Relaxed structures from a DFT study of randomly placed Mo vacancies in Mo3Si (Pm-3n); 3.1 per 100 lattice sites, or 4% of the Mo sites

They can include metastable forms, forms that only their symmetry keeps from distorting, and reference structures, such as a clean host or a free molecule. Many lattices were held, and may come from another functional. Learned potentials proposed many of the starting structures, and made any amorphous part.

A periodic cell (138 Mo and 48 Si atoms), relaxed in PBEsol with the lattice free:
186
Lattice="0.005 -9.6864 -9.6606 -0.0025 -9.6925 9.6667 -14.4286 0.0018 0.0057" pbc="T T T"
Si -14.364 -9.658 -9.588
Si -9.653 -9.662 -9.628
Si -4.786 -9.684 -9.64
Mo -1.124 -9.681 -7.251
Si -7.229 -12.084 -7.234
Mo -11.005 -9.654 -7.244
Mo -8.515 -9.683 -7.247
Mo -6.023 -9.683 -7.243
Mo -3.538 -9.685 -7.244
Si -7.23 -7.282 -7.25
Si -2.321 -7.273 -7.198
Mo 0 -12.108 -6.182
Mo -9.641 -12.114 -6.037
Mo -4.786 -12.106 -6.04
Mo -9.633 -7.254 -6.029
Mo -4.798 -7.274 -6.038
Mo -12.01 -13.332 -4.855
Mo -12.023 -10.887 -4.853
Si -14.401 -9.701 -4.876
Si -9.634 -9.687 -4.859
Si -14.376 -14.52 -4.78
Si -9.631 -14.539 -4.8
Si -4.779 -14.536 -4.804
Mo -7.212 -13.323 -4.822
Mo -2.377 -13.321 -4.848
Mo -7.216 -10.899 -4.828
Mo -2.396 -10.907 -4.846
Si -4.792 -9.69 -4.845
Mo -12.021 -8.473 -4.825
Mo -7.217 -8.479 -4.835
Mo -2.373 -8.476 -4.826
Mo -12.025 -6.05 -4.817
Mo -7.21 -6.053 -4.834
Mo -2.397 -6.059 -4.824
Si 0.001 -4.873 -4.834
Si -4.799 -4.842 -4.83
Mo -14.423 -7.282 -3.797
Mo -0.004 -12.1 -3.718
Mo -9.646 -12.109 -3.624
Mo -4.799 -12.118 -3.624
Mo -9.626 -7.272 -3.619
Mo -4.808 -7.274 -3.624
Mo -1.199 -9.7 -2.453
Si -12.047 -16.923 -2.388
Si -7.229 -16.928 -2.408
Si -2.373 -16.915 -2.39
Mo -10.966 -14.52 -2.406
Mo -8.5 -14.536 -2.407
Mo -6.001 -14.533 -2.411
Mo -3.496 -14.532 -2.408
Mo -0.995 -14.545 -2.393
Si -12.09 -12.191 -2.421
Si -7.23 -12.135 -2.413
Si -2.377 -12.147 -2.428
Mo -13.223 -9.719 -2.419
Mo -10.83 -9.714 -2.404
Mo -8.421 -9.694 -2.417
Mo -6.006 -9.699 -2.408
Mo -3.6 -9.701 -2.416
Si -12.051 -7.274 -2.419
Si -7.215 -7.269 -2.411
Si -2.381 -7.266 -2.428
Mo -13.222 -4.837 -2.4
Mo -10.819 -4.84 -2.405
Mo -8.421 -4.842 -2.41
Mo -6.012 -4.843 -2.41
Mo -3.606 -4.842 -2.411
Mo -1.202 -4.844 -2.411
Si -12.05 -2.4 -2.379
Si -2.378 -2.418 -2.393
Mo -14.426 -7.271 -1.304
Mo -9.647 -16.96 -1.191
Mo -4.799 -16.947 -1.194
Mo -9.639 -12.126 -1.205
Mo -4.799 -12.117 -1.211
Mo -0.006 -12.139 -1.228
Mo -9.63 -7.28 -1.205
Mo -4.797 -7.273 -1.213
Mo -9.626 -2.406 -1.204
Mo -4.809 -2.412 -1.199
Mo -0.01 -16.977 -1.1
Mo -14.423 -2.393 -1.013
Mo -7.209 -18.164 0.009
Mo -2.394 -18.159 0.022
Mo -12.039 -17.975 0.034
Mo -7.21 -15.747 0.004
Mo -2.39 -15.747 0.043
Si -14.396 -14.557 0.03
Si -9.694 -14.577 -0.018
Si -4.787 -14.526 -0.015
Mo -12.028 -13.455 -0.004
Mo -7.23 -13.329 0.002
Mo -2.38 -13.325 0.005
Mo -12.037 -10.996 0.001
Mo -7.193 -10.911 -0.004
Mo -2.392 -10.903 -0.007
Si -9.618 -9.712 0.021
Si 0 -9.702 0.009
Mo -12.036 -8.508 0.006
Mo -7.199 -8.479 -0.001
Mo -2.381 -8.487 -0.014
Mo -12.034 -6.067 0.001
Mo -7.218 -6.054 0.006
Mo -2.398 -6.055 -0.001
Si -14.426 -4.812 0.026
Si -9.631 -4.84 0.004
Si -4.802 -4.846 0.009
Mo -12.036 -3.609 0.002
Mo -7.213 -3.629 0.014
Mo -2.4 -3.629 0
Mo -7.223 -1.204 0.011
Mo -2.367 -1.207 0.004
Mo -12.006 -1.109 -0.008
Si -4.757 -9.691 0.059
Mo -4.786 -16.958 1.225
Mo -9.637 -16.949 1.212
Mo -9.621 -12.128 1.213
Mo -4.812 -12.118 1.216
Mo -0.029 -12.109 1.221
Mo -9.623 -7.279 1.206
Mo -4.815 -7.267 1.216
Mo -0.018 -7.272 1.182
Mo -9.641 -2.417 1.206
Mo -4.8 -2.41 1.216
Mo -14.416 -16.961 1.349
Si -12.036 -16.895 2.408
Mo -13.233 -14.51 2.424
Mo -10.822 -14.509 2.433
Mo -8.415 -14.531 2.408
Mo -6.011 -14.547 2.416
Mo -3.604 -14.54 2.424
Mo -1.198 -14.512 2.416
Si -12.053 -12.103 2.411
Si -7.207 -12.087 2.421
Si -2.442 -12.061 2.431
Mo -13.325 -9.699 2.422
Mo -10.827 -9.702 2.413
Mo -8.325 -9.693 2.416
Mo -5.834 -9.692 2.421
Mo -1.39 -9.691 2.421
Si -12.052 -7.29 2.413
Si -7.204 -7.296 2.42
Si -2.439 -7.319 2.415
Mo -13.238 -4.852 2.427
Mo -8.422 -4.851 2.426
Mo -1.192 -4.862 2.436
Mo -10.824 -4.848 2.407
Mo -6.013 -4.832 2.426
Mo -3.605 -4.842 2.422
Si -12.062 -2.403 2.38
Si -2.33 -2.416 2.374
Mo -9.623 -12.106 3.632
Mo -4.816 -12.115 3.629
Mo -9.621 -7.275 3.623
Mo -4.808 -7.262 3.628
Mo -0.016 -7.282 3.626
Mo -0.016 -12.115 3.661
Si -9.625 -14.535 4.838
Mo -7.215 -13.325 4.835
Mo -2.4 -13.323 4.848
Mo -12.037 -10.896 4.841
Mo -7.195 -10.902 4.844
Si -9.604 -9.692 4.816
Si -4.755 -9.687 4.783
Si -0.01 -9.696 4.832
Mo -12.03 -8.484 4.834
Mo -7.191 -8.474 4.841
Mo -2.388 -8.479 4.849
Mo -12.021 -6.052 4.831
Mo -7.215 -6.056 4.836
Mo -2.376 -6.055 4.839
Mo -12.039 -13.319 4.855
Mo -2.385 -10.894 4.86
Mo -9.638 -7.277 6.03
Mo -9.633 -12.105 6.051
Mo -4.798 -12.105 6.057
Mo -14.416 -7.251 6.075
Mo -4.797 -7.262 6.056
Mo -14.423 -12.108 6.163
Mo -10.817 -9.669 7.249
Si -7.216 -12.109 7.255
Mo -13.228 -9.661 7.267
Mo -8.417 -9.68 7.262
Mo -6.005 -9.678 7.251
Mo -3.6 -9.677 7.259
Mo -1.197 -9.67 7.302

A periodic cell (138 Mo and 48 Si atoms), relaxed in PBEsol with the lattice free:
186
Lattice="4.8439 -9.683 4.7967 14.528 4.8387 -0.0019 -0.0028 4.8416 14.3931" pbc="T T T"
Mo 9.702 2.407 1.214
Mo 14.533 2.393 1.32
Si 2.417 -2.444 2.414
Si 7.285 -2.44 2.446
Mo 1.212 -0.016 2.414
Mo 3.629 -0.034 2.377
Mo 6.059 -0.03 2.388
Mo 8.477 -0.011 2.433
Mo 10.906 -0.008 2.428
Mo 13.322 -0.014 2.417
Mo 15.753 0.011 2.436
Si 7.241 2.406 2.381
Si 12.131 2.41 2.415
Mo 13.313 4.828 2.429
Mo 4.843 2.404 3.481
Mo 14.543 -2.413 3.6
Mo 9.674 2.41 3.607
Mo 4.847 -2.43 3.715
Mo 9.703 -2.451 3.797
Mo 14.53 2.415 3.795
Si 14.584 -4.85 4.739
Mo 7.246 -8.513 4.798
Mo 7.272 -6.092 4.799
Mo 12.139 -6.072 4.804
Si 9.71 -4.875 4.773
Si 4.857 -4.837 4.809
Mo 2.426 -3.637 4.826
Mo 7.275 -3.638 4.819
Mo 12.147 -3.63 4.788
Mo 16.972 -3.643 4.786
Mo 2.422 -1.216 4.811
Mo 7.271 -1.222 4.822
Mo 12.119 -1.225 4.795
Mo 16.959 -1.22 4.793
Si 9.687 -0.058 4.843
Si 4.844 -0.016 4.791
Si 14.531 0.037 4.835
Mo 2.429 1.213 4.781
Mo 7.249 1.212 4.793
Mo 12.1 1.218 4.796
Mo 7.253 3.633 4.787
Mo 12.099 3.627 4.798
Si 14.528 4.795 4.838
Mo 9.695 -7.281 5.805
Mo 4.842 -7.29 5.995
Mo 14.533 -2.431 5.992
Mo 4.84 2.441 5.964
Mo 9.676 2.42 6.007
Mo 4.844 -2.422 6.186
Si 7.292 -7.279 7.17
Mo 3.644 -4.855 7.187
Mo 6.054 -4.855 7.182
Mo 8.494 -4.855 7.169
Mo 13.329 -4.856 7.182
Mo 10.904 -4.844 7.17
Mo 15.742 -4.846 7.192
Si 2.419 -2.417 7.187
Si 7.266 -2.425 7.195
Si 12.055 -2.423 7.152
Si 16.948 -2.427 7.187
Mo 1.198 0.022 7.198
Mo 3.636 0.014 7.173
Mo 6.042 0.011 7.18
Mo 8.48 0.009 7.208
Mo 10.889 0.01 7.205
Mo 13.325 -0.005 7.201
Mo 15.729 -0.005 7.202
Si 2.419 2.434 7.183
Si 7.252 2.427 7.193
Si 12.15 2.431 7.16
Mo 8.465 4.855 7.195
Mo 10.885 4.863 7.194
Mo 13.314 4.865 7.201
Mo 9.679 -2.419 8.229
Mo 14.529 2.434 8.195
Mo 4.85 -7.274 8.385
Mo 14.518 -2.426 8.386
Mo 4.833 2.437 8.379
Mo 9.686 2.439 8.397
Mo 14.516 7.296 8.381
Si 4.847 -4.788 9.543
Si 4.839 -0.037 9.548
Mo 7.277 -6.052 9.574
Si 9.685 -4.828 9.553
Si 14.524 -4.841 9.594
Mo 7.263 -3.625 9.567
Mo 12.109 -3.63 9.572
Mo 16.944 -3.619 9.599
Mo 2.416 -1.2 9.563
Mo 7.263 -1.211 9.577
Mo 12.111 -1.202 9.574
Mo 16.948 -1.208 9.584
Si 9.681 -0.023 9.589
Si 14.525 0.035 9.577
Mo 2.41 1.226 9.584
Mo 7.262 1.22 9.595
Mo 12.095 1.216 9.574
Mo 16.948 1.226 9.569
Mo 2.399 3.639 9.598
Mo 7.26 3.634 9.6
Mo 12.095 3.661 9.573
Si 14.517 4.835 9.578
Si 9.685 4.854 9.605
Mo 12.099 6.089 9.596
Mo 4.834 -2.408 10.59
Mo 9.688 -2.424 10.705
Mo 14.519 2.434 10.668
Mo 4.839 -7.243 10.789
Mo 14.521 -2.403 10.787
Mo 4.828 2.404 10.795
Mo 9.684 2.411 10.82
Mo 14.499 7.269 10.804
Mo 18.159 0.033 11.949
Mo 6.054 -4.825 11.966
Mo 8.472 -4.821 11.987
Mo 10.889 -4.817 11.99
Si 7.267 -2.414 11.97
Si 12.078 -2.411 11.99
Si 16.939 -2.384 12.003
Mo 3.621 0.008 11.971
Mo 6.056 -0.001 11.977
Mo 8.475 -0.014 12.004
Mo 10.897 -0.008 12
Mo 13.317 0.011 11.996
Mo 15.732 0.043 11.973
Si 2.394 2.413 12.024
Si 7.256 2.414 12.008
Si 12.116 2.43 11.979
Si 16.958 2.473 11.991
Mo 3.603 4.82 11.994
Mo 6.024 4.834 11.995
Mo 8.473 4.83 12.008
Mo 10.883 4.848 12.002
Mo 13.304 4.844 11.99
Mo 15.727 4.847 11.98
Si 12.07 7.326 11.985
Mo 4.863 -2.424 13.071
Mo 14.526 -2.4 13.19
Mo 4.835 2.391 13.207
Mo 9.685 2.405 13.228
Mo 14.521 2.42 13.161
Mo 9.68 7.248 13.2
Mo 14.497 7.233 13.212
Mo 9.681 -2.412 13.28
Si 4.799 -4.802 14.393
Si 9.676 -4.817 14.407
Mo 7.249 -3.631 14.405
Mo 12.107 -3.626 14.412
Mo 7.259 -1.218 14.405
Mo 12.133 -1.209 14.406
Mo 16.956 -1.091 14.379
Si 4.793 -0.059 14.381
Si 9.701 -0.016 14.439
Si 14.596 0.027 14.437
Mo 2.416 1.026 14.4
Mo 7.26 1.195 14.414
Mo 12.112 1.213 14.398
Mo 16.959 1.399 14.355
Mo 2.4 3.506 14.405
Mo 7.273 3.606 14.41
Mo 12.1 3.625 14.398
Si 4.821 4.847 14.359
Si 9.688 4.819 14.42
Si 14.57 4.817 14.408
Mo 7.264 6.036 14.405
Mo 12.121 6.039 14.404
Mo 12.125 8.464 14.402
Si 14.529 9.639 14.388
Mo 4.833 -2.422 15.569
Mo 14.514 -2.404 15.605
Mo 4.848 2.393 15.626
Mo 14.518 2.413 15.567
Mo 9.687 2.41 15.72
Mo 9.684 -2.418 15.761
Si 16.92 2.425 16.734
Mo 5.936 -4.856 16.792
Si 7.296 -2.443 16.828
Si 12.065 -2.41 16.835
Mo 3.63 -0.003 16.798
Mo 6.067 -0.006 16.804
Mo 8.497 -0.024 16.812
Mo 11.002 0.002 16.81
Mo 13.501 -0.004 16.788
Mo 17.994 0.027 16.798
Si 12.104 2.4 16.805
Mo 4.825 -2.425 17.976

A periodic cell (138 Mo and 48 Si atoms), relaxed in PBEsol with the lattice free:
186
Lattice="0.0007 -9.6598 -9.6575 0.0029 -9.6568 9.6547 -14.4765 -4.8266 -0.0023" pbc="T T T"
Si -0.03 -9.665 -9.628
Mo -4.793 -12.097 -8.454
Mo -9.65 -12.083 -8.443
Mo -13.456 -14.49 -7.239
Mo -10.971 -14.492 -7.241
Mo -8.477 -14.493 -7.248
Si -12.069 -12.092 -7.248
Si -7.212 -12.069 -7.245
Si -2.378 -12.076 -7.242
Mo -5.9 -9.676 -7.245
Mo -3.417 -9.679 -7.245
Mo -14.466 -12.061 -6.042
Mo -9.65 -12.095 -6.036
Mo -4.796 -12.093 -6.009
Mo -0.003 -12.09 -6.032
Si -0.056 -9.66 -4.879
Si -9.644 -9.638 -4.853
Mo -7.216 -8.458 -4.864
Mo -12.065 -18.112 -4.819
Mo -12.083 -15.698 -4.816
Mo -7.253 -15.695 -4.816
Si -9.671 -14.501 -4.82
Si -4.803 -14.492 -4.809
Mo -2.416 -13.395 -4.81
Mo -12.084 -13.277 -4.827
Mo -7.231 -13.289 -4.823
Mo -12.065 -10.86 -4.837
Mo -7.221 -10.874 -4.829
Mo -2.428 -10.894 -4.83
Si -4.805 -9.674 -4.835
Mo -2.428 -8.458 -4.828
Mo -2.419 -6.011 -4.833
Mo -9.643 -7.259 -3.735
Mo -4.815 -16.905 -3.619
Mo -9.644 -12.069 -3.618
Mo -0.01 -12.083 -3.61
Mo -4.838 -7.229 -3.634
Mo -0.012 -7.238 -3.624
Mo -9.655 -16.901 -3.508
Mo -4.813 -12.082 -3.517
Si -2.377 -16.96 -2.458
Mo -13.261 -19.322 -2.41
Mo -10.846 -19.325 -2.391
Mo -8.426 -19.312 -2.393
Si -12.043 -16.904 -2.402
Si -7.247 -16.906 -2.399
Mo -13.278 -14.483 -2.426
Mo -10.864 -14.481 -2.395
Mo -8.438 -14.484 -2.397
Mo -6.025 -14.494 -2.393
Mo -3.61 -14.509 -2.382
Mo -1.196 -14.501 -2.396
Si -12.076 -12.07 -2.422
Si -7.206 -12.074 -2.406
Si -2.432 -12.076 -2.39
Mo -10.864 -9.654 -2.429
Mo -8.443 -9.66 -2.432
Mo -3.615 -9.659 -2.393
Mo -1.22 -9.67 -2.425
Mo -13.27 -9.64 -2.422
Mo -6.039 -9.646 -2.407
Si -2.423 -7.273 -2.382
Si -12.008 -7.185 -2.441
Si -7.27 -7.22 -2.446
Mo -6.147 -4.822 -2.428
Mo -3.652 -4.83 -2.44
Mo -1.228 -4.836 -2.432
Mo -14.452 -21.727 -1.203
Mo -4.797 -16.899 -1.203
Mo -9.656 -12.079 -1.209
Mo -0.002 -12.052 -1.206
Mo -14.469 -7.256 -1.215
Mo -9.656 -7.241 -1.24
Mo -4.847 -7.229 -1.211
Mo -0.01 -7.234 -1.206
Mo -9.641 -16.899 -1.024
Mo -4.819 -12.041 -1.035
Mo -12.088 -22.934 -0.003
Mo -12.053 -20.517 0.003
Mo -7.216 -20.535 -0.001
Si -9.638 -19.266 0.044
Si -4.788 -19.327 0.016
Mo -12.06 -18.094 -0.008
Mo -7.211 -18.108 -0.004
Mo -2.398 -18.122 -0.012
Mo -12.071 -15.686 -0.012
Mo -7.218 -15.702 -0.003
Mo -2.399 -15.675 0.002
Si -9.642 -14.535 0.042
Si -0.006 -14.467 0.009
Si -4.806 -14.421 0.04
Mo -12.068 -13.271 -0.003
Mo -7.235 -13.265 -0.008
Mo -2.406 -13.181 0
Mo -12.066 -10.866 -0.004
Mo -7.234 -10.86 -0.01
Mo -2.421 -10.683 -0.002
Si -9.657 -9.648 -0.008
Si -4.805 -9.642 0.024
Si -0.052 -9.615 -0.001
Mo -12.073 -8.456 -0.008
Mo -7.249 -8.438 -0.012
Mo -2.424 -6.228 0.002
Mo -12.097 -6.042 -0.011
Mo -7.281 -6.039 -0.009
Si -9.719 -4.83 -0.046
Si -4.829 -4.834 -0.02
Si -0.037 -4.843 -0.007
Mo -2.423 -3.741 -0.014
Mo -7.256 -3.622 -0.001
Mo -2.41 -1.244 -0.005
Mo -14.46 -21.721 1.211
Mo -14.471 -16.865 1.204
Mo -4.79 -16.898 1.202
Mo -9.649 -12.066 1.205
Mo -9.669 -7.237 1.211
Mo -4.855 -7.213 1.198
Mo 0 -7.233 1.201
Mo -0.005 -2.432 1.211
Mo -13.267 -19.299 2.405
Mo -10.825 -19.325 2.415
Mo -8.406 -19.33 2.418
Si -12.007 -16.895 2.369
Si -7.254 -16.919 2.365
Si -2.365 -16.945 2.408
Mo -13.266 -14.47 2.401
Mo -10.845 -14.483 2.413
Mo -8.443 -14.481 2.427
Mo -6.012 -14.485 2.42
Mo -3.616 -14.473 2.422
Mo -1.194 -14.466 2.412
Si -12.061 -12.079 2.415
Si -7.179 -12.067 2.364
Si -2.46 -12.044 2.37
Mo -13.273 -9.66 2.413
Mo -10.867 -9.652 2.414
Mo -3.601 -9.651 2.389
Mo -1.22 -9.656 2.434
Mo -8.45 -9.647 2.412
Mo -6.041 -9.637 2.42
Si -2.424 -7.291 2.42
Si -12.079 -7.219 2.413
Si -7.251 -7.241 2.413
Mo -3.632 -4.857 2.416
Mo -1.212 -4.876 2.416
Mo -6.062 -4.826 2.418
Mo -9.636 -16.892 3.42
Mo -4.826 -12.043 3.451
Mo -14.472 -16.872 3.606
Mo -4.808 -16.905 3.613
Mo -14.471 -12.063 3.625
Mo -9.635 -12.057 3.61
Mo -4.836 -7.224 3.629
Mo -9.665 -7.235 3.65
Mo -12.061 -18.11 4.795
Mo -12.077 -15.683 4.797
Mo -7.241 -15.692 4.791
Si -0.016 -14.467 4.822
Si -4.827 -14.444 4.821
Mo -12.058 -13.279 4.827
Mo -7.26 -13.271 4.801
Mo -2.41 -13.179 4.798
Mo -12.051 -10.859 4.831
Mo -7.231 -10.853 4.807
Mo -2.386 -10.696 4.825
Si -9.65 -9.642 4.847
Si -4.773 -9.637 4.813
Mo -7.244 -8.445 4.842
Mo -2.414 -6.222 4.827
Si -0.028 -4.844 4.834
Si -9.688 -14.511 4.854
Si -0.019 -9.608 4.856
Mo -4.823 -12.053 5.935
Mo -14.452 -16.884 6.017
Mo -14.448 -12.063 6.031
Mo -9.632 -12.071 6.036
Mo -13.096 -14.485 7.244
Mo -8.624 -14.491 7.227
Si -12.012 -12.126 7.246
Si -7.227 -12.087 7.221
Si -2.403 -12.068 7.21
Mo -6.002 -9.667 7.239
Mo -3.581 -9.676 7.23
Mo -1.103 -9.676 7.254
Mo -9.63 -12.06 8.445
Mo -4.816 -12.087 8.419
